Relaxed structures from a DFT study of these cases:
- the reaction Al* + Hhfac(g) → Al(hfac)* + H* (on O) at a top Al atom (originally bonded to 3 O) on bare amorphous Al2O3
- a top Al atom (originally bonded to 3 O) carrying 1 hfac (the surface has 1 H on its O atoms) on bare amorphous Al2O3

They can include metastable forms and reference structures, such as a clean host or a free molecule. Learned potentials proposed many of the starting structures, and made any amorphous part.

A slab (Al36C5F6H8O59), relaxed in r2SCAN+rVV10 with the first 52 atoms held:
114
Lattice="10.3634 0 0 -0.0736 10.699 0 0 0 30" pbc="T T F"
H 0.559 4.656 6
H 9.607 0.713 6.199
H 5.632 10.403 6.731
O 0.467 5.129 6.829
O 9.748 10.666 6.761
H 9.216 6.821 7.071
O 5.081 10.394 7.52
H 5.85 3.325 7.611
H 1.074 0.032 7.696
O 8.667 6.339 7.703
O 9.895 2.857 7.856
O 7.309 9.059 7.923
O 7.394 1.112 8.008
O 5.21 2.731 8.013
O 2.407 3.369 8.13
Al 9.449 4.684 8.081
Al 1.776 5.05 8.104
O 2.843 6.349 8.106
Al 8.641 10.293 8.097
O 1.708 0.529 8.281
Al 1.059 2.227 8.485
Al 5.694 1.061 8.626
O 7.882 4.029 8.639
O 9.609 8.793 8.656
Al 8.473 2.212 8.85
Al 5.698 9.097 8.78
Al 8.071 7.672 8.858
O 3.776 9.044 9.201
Al 3.864 3.176 9.336
O 0.419 4.942 9.326
O 9.387 0.712 9.424
Al 3.141 7.388 9.432
O 4.031 1.361 9.509
O 6.329 7.542 9.528
Al 2.936 10.63 9.5
O 5.972 10.427 9.972
Al 6.879 4.149 10.114
O 0.801 2.328 10.245
O 5.134 4.168 10.174
Al 10.305 8.272 10.16
O 1.593 7.613 10.329
O 9.011 7.104 10.36
O 7.605 2.534 10.503
O 2.728 4.054 10.619
Al 0.226 0.58 10.739
O 4.096 6.629 10.674
Al 0.954 4.024 10.781
O 1.936 10.629 10.955
O 7.274 5.504 11.122
Al 5.875 6.843 11.183
O 9.971 9.604 11.252
Al 4.009 4.947 11.604
Al 5.915 10.146 11.69
Al 8.939 6.027 11.773
Al 8.108 1.905 12.031
O 10.105 4.564 11.989
Al 1.804 7.171 12.058
O 6.32 8.417 12.15
O 9.798 1.378 12.193
O 7.26 0.416 12.52
O 0.075 7.348 12.498
O 2.436 5.613 12.594
O 4.4 10.495 12.575
O 4.541 3.522 12.744
O 5.207 5.981 12.652
Al 2.526 10.326 12.679
Al 10.059 9.03 12.93
O 2.516 8.49 12.973
O 2.375 1.444 13.227
O 7.564 2.983 13.255
Al 0.62 1.352 13.516
O 8.505 5.817 13.495
O 0.769 10.287 13.571
Al 3.506 2.61 13.846
Al 5.966 3.257 13.823
Al 9.753 4.478 13.828
Al 6.907 8.401 13.825
O 8.546 9.129 13.861
Al 7.855 0.048 14.205
O 0.091 2.82 14.301
Al 2.342 5.305 14.339
Al 4.829 0.02 14.36
Al 5.101 6.083 14.364
O 5.006 1.79 14.511
O 6.287 9.892 14.641
O 0.636 5.47 14.711
Al 2.651 8.317 14.798
O 2.88 3.796 14.898
O 6.041 4.665 14.927
O 3.487 6.635 14.891
O 6.485 7.093 14.864
Al 7.64 5.615 15.032
O 3.454 9.832 15.026
O 8.605 1.073 15.32
O 8.681 4.22 15.42
Al 9.281 2.612 15.614
O 1.171 7.99 15.629
Al 0.207 6.633 15.95
O 8.783 6.741 16.12
F 1.29 0.802 16.221
H 8.418 7.618 16.272
O 10.28 2.864 17.12
F 3.113 1.502 17.173
C 1.793 1.415 17.303
C 1.119 2.792 17.482
O 0.614 5.719 17.471
F 3.323 6.713 17.901
C 1.863 3.795 18.103
C 1.565 5.149 18.077
F 1.522 0.649 18.371
H 2.81 3.51 18.537
C 2.53 6.109 18.799
F 1.842 7.051 19.447
F 3.315 5.481 19.684

A slab (Al36C5F6H8O59), relaxed in r2SCAN+rVV10 with the first 52 atoms held:
114
Lattice="10.3634 0 0 -0.0736 10.699 0 0 0 30" pbc="T T F"
H 0.559 4.656 6
H 9.607 0.713 6.199
H 5.632 10.403 6.731
O 0.467 5.129 6.829
O 9.748 10.666 6.761
H 9.216 6.821 7.071
O 5.081 10.394 7.52
H 5.85 3.325 7.611
H 1.074 0.032 7.696
O 8.667 6.339 7.703
O 9.895 2.857 7.856
O 7.309 9.059 7.923
O 7.394 1.112 8.008
O 5.21 2.731 8.013
O 2.407 3.369 8.13
Al 9.449 4.684 8.081
Al 1.776 5.05 8.104
O 2.843 6.349 8.106
Al 8.641 10.293 8.097
O 1.708 0.529 8.281
Al 1.059 2.227 8.485
Al 5.694 1.061 8.626
O 7.882 4.029 8.639
O 9.609 8.793 8.656
Al 8.473 2.212 8.85
Al 5.698 9.097 8.78
Al 8.071 7.672 8.858
O 3.776 9.044 9.201
Al 3.864 3.176 9.336
O 0.419 4.942 9.326
O 9.387 0.712 9.424
Al 3.141 7.388 9.432
O 4.031 1.361 9.509
O 6.329 7.542 9.528
Al 2.936 10.63 9.5
O 5.972 10.427 9.972
Al 6.879 4.149 10.114
O 0.801 2.328 10.245
O 5.134 4.168 10.174
Al 10.305 8.272 10.16
O 1.593 7.613 10.329
O 9.011 7.104 10.36
O 7.605 2.534 10.503
O 2.728 4.054 10.619
Al 0.226 0.58 10.739
O 4.096 6.629 10.674
Al 0.954 4.024 10.781
O 1.936 10.629 10.955
O 7.274 5.504 11.122
Al 5.875 6.843 11.183
O 9.971 9.604 11.252
Al 4.009 4.947 11.604
Al 5.915 10.146 11.69
Al 8.939 6.027 11.773
Al 8.108 1.905 12.031
O 10.105 4.565 11.988
Al 1.804 7.171 12.058
O 6.32 8.417 12.15
O 9.798 1.378 12.193
O 7.26 0.416 12.52
O 0.075 7.348 12.497
O 2.437 5.613 12.594
O 4.4 10.495 12.576
O 4.541 3.522 12.744
O 5.207 5.981 12.652
Al 2.526 10.326 12.678
Al 10.06 9.029 12.931
O 2.516 8.49 12.972
O 2.375 1.444 13.227
O 7.564 2.983 13.255
Al 0.62 1.352 13.516
O 8.505 5.817 13.495
O 0.769 10.287 13.571
Al 3.506 2.61 13.846
Al 5.966 3.256 13.823
Al 9.753 4.478 13.828
Al 6.907 8.401 13.825
O 8.546 9.128 13.861
Al 7.856 0.047 14.205
O 0.092 2.821 14.3
Al 2.342 5.305 14.34
Al 4.829 0.019 14.36
Al 5.101 6.083 14.364
O 5.006 1.79 14.511
O 6.287 9.893 14.641
O 0.636 5.47 14.711
Al 2.651 8.317 14.797
O 2.88 3.795 14.898
O 6.041 4.664 14.927
O 3.486 6.634 14.892
O 6.485 7.093 14.864
Al 7.64 5.615 15.032
O 3.455 9.831 15.026
O 8.607 1.072 15.319
O 8.681 4.22 15.42
Al 9.282 2.613 15.614
O 1.169 7.991 15.626
Al 0.206 6.633 15.948
O 8.782 6.74 16.12
F 1.302 0.808 16.219
H 8.417 7.616 16.275
O 10.281 2.864 17.119
F 3.113 1.5 17.197
C 1.791 1.416 17.31
C 1.119 2.793 17.483
O 0.615 5.723 17.47
F 3.286 6.756 17.911
C 1.863 3.797 18.104
C 1.564 5.152 18.079
F 1.504 0.646 18.371
H 2.81 3.512 18.537
C 2.523 6.113 18.807
F 1.826 7.024 19.49
F 3.336 5.482 19.663

A slab (Al36C5F6H8O59), relaxed in r2SCAN+rVV10 with the first 52 atoms held:
114
Lattice="10.3634 0 0 -0.0736 10.699 0 0 0 30" pbc="T T F"
H 0.559 4.656 6
H 9.607 0.713 6.199
H 5.632 10.403 6.731
O 0.467 5.129 6.829
O 9.748 10.666 6.761
H 9.216 6.821 7.071
O 5.081 10.394 7.52
H 5.85 3.325 7.611
H 1.074 0.032 7.696
O 8.667 6.339 7.703
O 9.895 2.857 7.856
O 7.309 9.059 7.923
O 7.394 1.112 8.008
O 5.21 2.731 8.013
O 2.407 3.369 8.13
Al 9.449 4.684 8.081
Al 1.776 5.05 8.104
O 2.843 6.349 8.106
Al 8.641 10.293 8.097
O 1.708 0.529 8.281
Al 1.059 2.227 8.485
Al 5.694 1.061 8.626
O 7.882 4.029 8.639
O 9.609 8.793 8.656
Al 8.473 2.212 8.85
Al 5.698 9.097 8.78
Al 8.071 7.672 8.858
O 3.776 9.044 9.201
Al 3.864 3.176 9.336
O 0.419 4.942 9.326
O 9.387 0.712 9.424
Al 3.141 7.388 9.432
O 4.031 1.361 9.509
O 6.329 7.542 9.528
Al 2.936 10.63 9.5
O 5.972 10.427 9.972
Al 6.879 4.149 10.114
O 0.801 2.328 10.245
O 5.134 4.168 10.174
Al 10.305 8.272 10.16
O 1.593 7.613 10.329
O 9.011 7.104 10.36
O 7.605 2.534 10.503
O 2.728 4.054 10.619
Al 0.226 0.58 10.739
O 4.096 6.629 10.674
Al 0.954 4.024 10.781
O 1.936 10.629 10.955
O 7.274 5.504 11.122
Al 5.875 6.843 11.183
O 9.971 9.604 11.252
Al 4.009 4.947 11.604
Al 5.892 10.113 11.675
Al 8.966 6.041 11.773
Al 8.101 1.827 11.99
O 10.152 4.615 12.006
Al 1.838 7.171 12.044
O 6.288 8.393 12.144
O 9.782 1.381 12.175
O 7.265 0.358 12.47
O 0.106 7.326 12.463
O 4.41 10.557 12.544
O 2.456 5.633 12.647
O 4.576 3.479 12.693
O 5.211 5.962 12.657
Al 2.533 10.377 12.67
O 2.576 8.535 12.868
Al 10.131 8.994 12.959
O 2.353 1.512 13.214
O 7.582 2.792 13.41
Al 0.605 1.387 13.513
O 8.527 5.834 13.496
O 0.786 10.334 13.527
Al 3.492 2.653 13.838
Al 5.919 3.246 13.832
Al 6.906 8.327 13.808
O 8.553 9.028 13.795
Al 9.916 4.662 13.896
Al 7.808 10.611 14.123
O 0.013 2.891 14.193
Al 4.855 0.046 14.323
Al 2.351 5.413 14.432
Al 5.095 6.061 14.375
O 4.998 1.809 14.519
O 6.283 9.848 14.587
Al 2.688 8.385 14.677
Al 8.745 2.621 14.858
O 2.994 3.909 14.863
O 6.069 4.643 14.9
O 0.669 5.598 14.867
O 3.525 6.738 14.901
O 6.475 7.063 14.88
O 3.43 9.919 14.946
Al 7.666 5.634 15.049
O 8.69 0.959 15.164
O 1.101 8.147 15.248
O 8.683 4.225 15.418
O 8.79 6.682 16.123
Al 0.249 6.919 16.088
H 8.384 7.408 16.607
O 1.394 6.095 17.31
O 10.179 8.201 17.538
F 4.137 5.66 17.721
F 0.302 0.196 18.192
C 2.066 6.676 18.218
C 0.636 8.588 18.4
C 3.256 5.847 18.716
C 1.809 7.92 18.769
F 2.844 4.649 19.135
C 0.254 9.905 19.09
H 2.452 8.323 19.534
F 9.397 9.803 19.633
F 3.901 6.446 19.726
F 1.114 10.242 20.059

A slab (Al36C5F6H8O59), relaxed in r2SCAN+rVV10 with the first 52 atoms held:
114
Lattice="10.3634 0 0 -0.0736 10.699 0 0 0 30" pbc="T T F"
H 0.559 4.656 6
H 9.607 0.713 6.199
H 5.632 10.403 6.731
O 0.467 5.129 6.829
O 9.748 10.666 6.761
H 9.216 6.821 7.071
O 5.081 10.394 7.52
H 5.85 3.325 7.611
H 1.074 0.032 7.696
O 8.667 6.339 7.703
O 9.895 2.857 7.856
O 7.309 9.059 7.923
O 7.394 1.112 8.008
O 5.21 2.731 8.013
O 2.407 3.369 8.13
Al 9.449 4.684 8.081
Al 1.776 5.05 8.104
O 2.843 6.349 8.106
Al 8.641 10.293 8.097
O 1.708 0.529 8.281
Al 1.059 2.227 8.485
Al 5.694 1.061 8.626
O 7.882 4.029 8.639
O 9.609 8.793 8.656
Al 8.473 2.212 8.85
Al 5.698 9.097 8.78
Al 8.071 7.672 8.858
O 3.776 9.044 9.201
Al 3.864 3.176 9.336
O 0.419 4.942 9.326
O 9.387 0.712 9.424
Al 3.141 7.388 9.432
O 4.031 1.361 9.509
O 6.329 7.542 9.528
Al 2.936 10.63 9.5
O 5.972 10.427 9.972
Al 6.879 4.149 10.114
O 0.801 2.328 10.245
O 5.134 4.168 10.174
Al 10.305 8.272 10.16
O 1.593 7.613 10.329
O 9.011 7.104 10.36
O 7.605 2.534 10.503
O 2.728 4.054 10.619
Al 0.226 0.58 10.739
O 4.096 6.629 10.674
Al 0.954 4.024 10.781
O 1.936 10.629 10.955
O 7.274 5.504 11.122
Al 5.875 6.843 11.183
O 9.971 9.604 11.252
Al 4.009 4.947 11.604
Al 5.891 10.113 11.675
Al 8.964 6.04 11.773
Al 8.101 1.827 11.991
O 10.151 4.615 12.005
Al 1.835 7.171 12.046
O 6.289 8.393 12.143
O 9.782 1.379 12.176
O 7.263 0.36 12.471
O 0.104 7.329 12.466
O 4.408 10.554 12.542
O 2.457 5.633 12.645
O 4.575 3.48 12.693
O 5.212 5.961 12.656
Al 2.531 10.373 12.676
O 2.568 8.531 12.879
Al 10.123 8.998 12.953
O 2.352 1.508 13.215
O 7.582 2.794 13.41
Al 0.604 1.385 13.514
O 8.526 5.832 13.494
O 0.781 10.33 13.532
Al 3.492 2.651 13.837
Al 5.919 3.247 13.831
Al 6.905 8.328 13.808
O 8.55 9.032 13.795
Al 9.916 4.662 13.894
Al 7.803 10.614 14.126
O 0.011 2.889 14.192
Al 4.854 0.046 14.321
Al 2.353 5.412 14.431
Al 5.097 6.061 14.375
O 4.998 1.809 14.517
O 6.28 9.848 14.587
Al 2.688 8.384 14.691
Al 8.743 2.623 14.859
O 2.99 3.905 14.862
O 6.071 4.643 14.9
O 0.67 5.604 14.856
O 3.528 6.735 14.901
O 6.477 7.064 14.881
O 3.426 9.924 14.941
Al 7.669 5.636 15.049
O 8.681 0.962 15.17
O 1.118 8.145 15.303
O 8.685 4.228 15.419
O 8.797 6.685 16.119
Al 0.261 6.9 16.108
H 8.393 7.407 16.611
O 1.404 6.019 17.295
O 10.198 8.119 17.609
F 4.161 5.616 17.732
C 2.054 6.533 18.256
F 0.394 0.067 18.482
C 0.624 8.435 18.527
C 3.243 5.679 18.71
C 1.779 7.733 18.891
F 2.846 4.436 18.987
C 0.23 9.706 19.292
H 2.397 8.076 19.703
F 9.328 9.615 19.72
F 3.841 6.181 19.799
F 1.014 9.925 20.355
